Relaxed structures: C2/m In2Si2O7(010) on I4/mmm Sr4P2O(001)

3 cells of In2Si2O7(010) on 4 of Sr4P2O(001), with [001] along [010]; the film is strained by +2.1% and −1.5% in the plane and −0.1% along its normal. The learned potential PET-MAD placed the film on the substrate, for up to three pairs of terminations. DFT then relaxed up to 6 Å on each side of the interface, with the rest of the substrate held and the rest of the film rigid, and the same atoms of each slab alone.

The interface (30 In, 117 O, 24 P, 30 Si and 48 Sr atoms), relaxed in r2SCAN+rVV10:
249
Lattice="4.796 0 0 0 19.1839 0 0 0 57.6" pbc="T T F"
Sr 0.003 0.01 7.05
Sr 0.003 4.806 7.05
Sr 0.003 9.601 7.05
Sr 0.003 14.398 7.05
P 2.391 2.393 7.616
P 2.391 7.189 7.616
P 2.391 11.985 7.616
P 2.391 16.781 7.616
O 4.795 -0.001 9.642
O 4.795 4.795 9.642
O 4.795 9.591 9.642
O 4.795 14.387 9.642
Sr 2.397 0 9.759
Sr 4.793 2.398 9.762
Sr 2.397 4.796 9.759
Sr 4.793 7.194 9.762
Sr 2.397 9.592 9.759
Sr 4.793 11.99 9.762
Sr 2.397 14.388 9.759
Sr 4.793 16.786 9.762
P 2.398 2.398 11.97
P 2.398 7.194 11.97
P 2.398 11.99 11.97
P 2.398 16.786 11.97
Sr 0 0 12.606
Sr 0 4.796 12.606
Sr 0 9.592 12.606
Sr 0 14.388 12.606
Sr 2.398 2.398 14.998
Sr 2.398 7.194 14.998
Sr 2.398 11.99 14.998
Sr 2.398 16.786 14.998
P 0 0 15.634
P 0 4.796 15.634
P 0 9.592 15.634
P 0 14.388 15.634
Sr 2.398 0 17.789
Sr 0 2.398 17.789
O 2.398 2.398 17.789
Sr 2.398 4.796 17.789
Sr 0 7.194 17.789
O 2.398 7.194 17.789
Sr 2.398 9.592 17.789
Sr 0 11.99 17.789
O 2.398 11.99 17.789
Sr 2.398 14.388 17.789
Sr 0 16.786 17.789
O 2.398 16.786 17.789
P 0 0 19.944
P 0 4.796 19.944
P 0 9.592 19.944
P 0 14.388 19.944
Sr 2.398 2.398 20.58
Sr 2.398 7.194 20.58
Sr 2.398 11.99 20.58
Sr 2.398 16.786 20.58
Sr 0 0 22.972
Sr 0 4.796 22.972
Sr 0 9.592 22.972
Sr 0 14.388 22.972
P 2.398 2.398 23.608
P 2.398 7.194 23.608
P 2.398 11.99 23.608
P 2.398 16.786 23.608
O 0.011 4.776 25.503
O 4.79 14.411 25.467
Sr 2.394 19.163 25.538
O 4.791 0.013 25.562
Sr 0.005 2.413 25.629
O 4.788 9.605 25.568
Sr 0.006 16.763 25.601
Sr 0.068 7.185 25.748
Sr 2.391 9.614 25.738
Sr 4.752 12.042 25.678
Sr 2.413 4.819 25.926
Sr 2.394 14.428 26.002
P 2.569 17.11 27.802
P 2.768 7.292 27.907
P 2.014 11.929 27.918
P 2.182 2.022 27.951
Sr 4.774 19.136 28.194
Sr 4.683 9.75 28.716
Sr 4.371 3.747 29.37
Sr 0.414 15.714 29.422
In 1.117 12.601 30.147
In 2.349 0.32 30.226
In 3.717 6.852 30.158
O 2.309 14.572 30.444
O 0.67 17.931 30.425
O 4.096 1.657 30.476
O 2.489 4.883 30.461
O 0.532 8.346 30.534
O 4.248 11.201 30.557
O 0.682 3.437 31.701
O 0.258 5.873 31.701
O 4.541 13.693 31.702
O 4.049 16.14 31.66
Si 1.551 4.849 31.778
Si 1.483 8.417 31.837
O 2.401 9.759 31.84
Si 3.231 14.693 31.77
Si 4.703 17.632 31.84
Si 0.036 1.952 31.896
O 2.648 7.268 31.897
Si 3.298 11.114 31.858
O 2.129 12.253 31.924
O 3.439 18.632 31.917
O 1.3 0.96 31.975
O 3.871 1.904 33.201
O 2.421 4.886 33.17
O 0.595 8.279 33.198
O 4.182 11.268 33.214
O 2.35 14.675 33.156
O 0.868 17.649 33.16
In 0.819 12.977 33.449
In 3.953 6.58 33.45
In 2.381 0.174 33.572
In 3.178 3.414 34.497
In 4.785 9.773 34.529
In 1.576 16.143 34.483
O 1.71 1.708 34.817
O 4.644 5.087 34.797
O 3.294 8.073 34.804
O 1.472 11.481 34.805
O 0.121 14.468 34.797
O 3.05 17.837 34.815
O 4.779 0.185 36.148
Si 0.771 1.595 36.145
O 4.366 2.687 36.144
O 1.996 4.076 36.142
Si 0.795 5.169 36.145
O 1.582 6.58 36.148
Si 2.37 7.989 36.145
O 1.169 9.082 36.144
O 3.595 10.47 36.142
Si 2.394 11.564 36.145
O 3.181 12.974 36.148
Si 3.968 14.384 36.145
O 2.767 15.476 36.144
O 0.397 16.865 36.142
Si 3.992 17.958 36.145
O 1.706 1.692 37.486
O 4.658 5.071 37.486
O 3.304 8.086 37.486
O 1.46 11.466 37.486
O 0.107 14.481 37.486
O 3.059 17.86 37.486
In 3.181 3.382 37.792
In 4.779 9.777 37.792
In 1.582 16.171 37.792
In 2.383 0.184 38.8
In 3.982 6.579 38.8
In 0.784 12.973 38.8
O 3.859 1.877 39.107
O 2.505 4.887 39.108
O 0.661 8.272 39.107
O 4.103 11.281 39.108
O 2.26 14.666 39.107
O 0.906 17.676 39.108
O 1.196 0.878 40.447
Si 4.792 1.972 40.449
Si 1.57 4.792 40.449
O 0.369 5.884 40.448
O 2.795 7.273 40.447
Si 1.594 8.366 40.449
Si 3.169 11.187 40.449
O 1.968 12.279 40.448
O 4.394 13.668 40.447
Si 3.193 14.761 40.449
Si 4.768 17.581 40.449
O 3.566 18.674 40.448
O 0.782 3.382 40.452
O 2.381 9.777 40.452
O 3.98 16.172 40.452
O 3.858 1.874 41.791
O 2.505 4.889 41.791
O 0.661 8.268 41.791
O 4.104 11.284 41.791
O 2.26 14.663 41.791
O 0.906 17.678 41.791
In 2.381 0.185 42.096
In 3.98 6.579 42.096
In 0.783 12.974 42.096
In 3.183 3.381 43.104
In 4.781 9.776 43.104
In 1.584 16.171 43.104
O 1.705 1.689 43.412
O 4.658 5.074 43.411
O 3.304 8.084 43.412
O 1.461 11.469 43.411
O 0.107 14.479 43.412
O 3.059 17.864 43.411
O 4.779 0.185 44.757
Si 0.771 1.595 44.754
O 4.366 2.687 44.752
O 1.996 4.076 44.751
Si 0.795 5.169 44.753
O 1.582 6.58 44.757
Si 2.37 7.989 44.754
O 1.169 9.082 44.752
O 3.595 10.47 44.751
Si 2.394 11.564 44.753
O 3.181 12.974 44.757
Si 3.968 14.384 44.754
O 2.767 15.476 44.752
O 0.397 16.865 44.751
Si 3.992 17.958 44.753
O 1.722 1.693 46.076
O 4.64 5.071 46.076
O 3.321 8.088 46.076
O 1.442 11.466 46.076
O 0.123 14.482 46.076
O 3.041 17.86 46.076
In 3.181 3.382 46.42
In 4.779 9.777 46.42
In 1.582 16.172 46.42
In 2.383 0.185 47.359
In 3.982 6.579 47.359
In 0.784 12.974 47.359
O 3.809 1.983 47.846
O 2.553 4.78 47.847
O 0.612 8.377 47.846
O 4.151 11.175 47.847
O 2.211 14.772 47.846
O 0.954 17.57 47.847
O 1.179 0.968 48.921
O 0.386 5.795 48.922
O 2.778 7.363 48.921
O 1.985 12.19 48.922
O 4.376 13.757 48.921
O 3.584 18.585 48.922
Si 4.736 2.002 49.202
Si 1.624 4.76 49.201
Si 1.539 8.397 49.202
Si 3.223 11.155 49.201
Si 3.138 14.792 49.202
Si 0.025 17.549 49.201
O 0.783 3.381 49.466
O 2.382 9.775 49.466
O 3.981 16.17 49.466
In 2.382 0.185 50.426
In 3.98 6.58 50.426
In 0.783 12.975 50.426
O 3.862 1.608 50.536
O 2.499 5.153 50.537
O 0.665 8.003 50.536
O 4.097 11.548 50.537
O 2.263 14.397 50.536
O 0.9 17.942 50.537

The strained slab of C2/m In2Si2O7(010) alone (30 In, 105 O and 30 Si atoms), relaxed in r2SCAN+rVV10:
165
Lattice="4.796 0 0 0 19.1839 0 0 0 33.6" pbc="T T F"
O 3.865 1.623 6.71
O 2.493 5.16 6.71
O 0.668 8.017 6.711
O 4.092 11.554 6.71
O 2.266 14.412 6.71
O 0.895 17.949 6.71
In 2.38 0.194 6.815
In 3.979 6.588 6.815
In 0.781 12.983 6.815
O 0.782 3.391 7.791
O 2.38 9.786 7.791
O 3.979 16.18 7.791
Si 4.737 2.012 8.046
Si 1.622 4.771 8.047
Si 1.54 8.407 8.047
Si 3.221 11.165 8.046
Si 3.138 14.801 8.046
Si 0.023 17.56 8.047
O 1.185 0.978 8.322
O 0.378 5.805 8.322
O 2.784 7.372 8.322
O 1.976 12.199 8.322
O 4.383 13.768 8.322
O 3.575 18.594 8.322
O 3.816 1.989 9.408
O 2.543 4.793 9.409
O 0.619 8.384 9.408
O 4.142 11.187 9.408
O 2.217 14.779 9.408
O 0.944 17.582 9.408
In 2.38 0.194 9.889
In 3.979 6.589 9.889
In 0.781 12.983 9.888
In 3.18 3.391 10.826
In 4.779 9.786 10.826
In 1.581 16.18 10.826
O 1.719 1.701 11.173
O 4.64 5.082 11.173
O 3.318 8.096 11.173
O 1.442 11.477 11.173
O 0.12 14.49 11.173
O 3.041 17.872 11.173
O 4.778 0.195 12.5
Si 0.77 1.605 12.497
O 4.364 2.697 12.496
O 1.995 4.086 12.495
Si 0.794 5.179 12.497
O 1.581 6.59 12.5
Si 2.368 7.999 12.497
O 1.167 9.092 12.496
O 3.593 10.48 12.495
Si 2.392 11.574 12.497
O 3.179 12.984 12.5
Si 3.967 14.394 12.497
O 2.766 15.486 12.496
O 0.396 16.875 12.495
Si 3.991 17.968 12.497
O 1.704 1.702 13.838
O 4.656 5.081 13.838
O 3.303 8.096 13.838
O 1.459 11.476 13.838
O 0.106 14.491 13.838
O 3.058 17.87 13.838
In 3.179 3.392 14.144
In 4.778 9.786 14.144
In 1.581 16.181 14.144
In 2.382 0.194 15.152
In 3.981 6.588 15.152
In 0.783 12.983 15.152
O 3.857 1.887 15.459
O 2.503 4.897 15.46
O 0.66 8.282 15.459
O 4.102 11.291 15.46
O 2.259 14.676 15.459
O 0.905 17.686 15.46
O 1.195 0.888 16.799
Si 4.79 1.982 16.801
O 0.781 3.392 16.805
Si 1.569 4.802 16.802
O 0.368 5.894 16.8
O 2.794 7.283 16.799
Si 1.593 8.376 16.801
O 2.38 9.787 16.805
Si 3.168 11.197 16.802
O 1.966 12.289 16.8
O 4.393 13.678 16.799
Si 3.192 14.771 16.801
O 3.978 16.181 16.805
Si 4.766 17.591 16.802
O 3.565 18.683 16.8
O 3.857 1.884 18.143
O 2.504 4.899 18.143
O 0.66 8.278 18.143
O 4.102 11.294 18.143
O 2.258 14.673 18.143
O 0.905 17.688 18.143
In 2.38 0.195 18.448
In 3.979 6.589 18.448
In 0.781 12.984 18.448
In 3.181 3.391 19.456
In 4.78 9.786 19.456
In 1.583 16.18 19.456
O 1.704 1.699 19.765
O 4.657 5.084 19.763
O 3.303 8.094 19.765
O 1.459 11.479 19.763
O 0.105 14.489 19.765
O 3.058 17.874 19.763
O 4.778 0.195 21.109
Si 0.77 1.605 21.106
O 4.364 2.697 21.104
O 1.995 4.086 21.103
Si 0.794 5.179 21.105
O 1.581 6.59 21.109
Si 2.368 7.999 21.106
O 1.167 9.092 21.104
O 3.593 10.48 21.103
Si 2.392 11.574 21.105
O 3.179 12.984 21.109
Si 3.967 14.394 21.106
O 2.766 15.486 21.104
O 0.396 16.875 21.103
Si 3.991 17.968 21.105
O 1.721 1.703 22.428
O 4.638 5.081 22.428
O 3.319 8.098 22.428
O 1.441 11.476 22.428
O 0.122 14.492 22.428
O 3.04 17.87 22.428
In 3.179 3.392 22.772
In 4.778 9.787 22.772
In 1.581 16.181 22.772
In 2.381 0.195 23.711
In 3.98 6.589 23.711
In 0.783 12.984 23.711
O 3.808 1.993 24.198
O 2.551 4.79 24.199
O 0.611 8.387 24.198
O 4.15 11.185 24.199
O 2.209 14.782 24.198
O 0.953 17.579 24.199
O 1.178 0.978 25.273
O 0.385 5.805 25.274
O 2.776 7.372 25.273
O 1.984 12.2 25.274
O 4.375 13.767 25.273
O 3.582 18.595 25.274
Si 4.735 2.012 25.554
Si 1.623 4.77 25.553
Si 1.538 8.407 25.554
Si 3.221 11.165 25.553
Si 3.136 14.802 25.554
Si 0.024 17.559 25.553
O 0.782 3.391 25.818
O 2.381 9.785 25.818
O 3.979 16.18 25.818
In 2.38 0.195 26.778
In 3.979 6.59 26.778
In 0.782 12.985 26.778
O 3.861 1.618 26.888
O 2.497 5.163 26.889
O 0.663 8.013 26.888
O 4.096 11.558 26.889
O 2.262 14.407 26.888
O 0.899 17.952 26.889
